Relaxed crystal structures

CaTe (I-4m2), relaxed in r2SCAN+rVV10:
{"group": "I-4m2", "cell": {"a": 5.629, "c": 4.708}, "sites": [["Ca", "2a", 0, 0, 0], ["Te", "2c", 0, 0.5, 0.25]]}

Be4Se3S (P-4m2), relaxed in r2SCAN+rVV10:
{"group": "P-4m2", "cell": {"a": 3.59, "c": 10.145}, "sites": [["Be", "2g", 0, 0.5, 0.1283], ["Be", "2g", 0, 0.5, 0.6151], ["Se", "1a", 0, 0, 0], ["Se", "2f", 0.5, 0.5, 0.2562], ["S", "1d", 0, 0, 0.5]]}
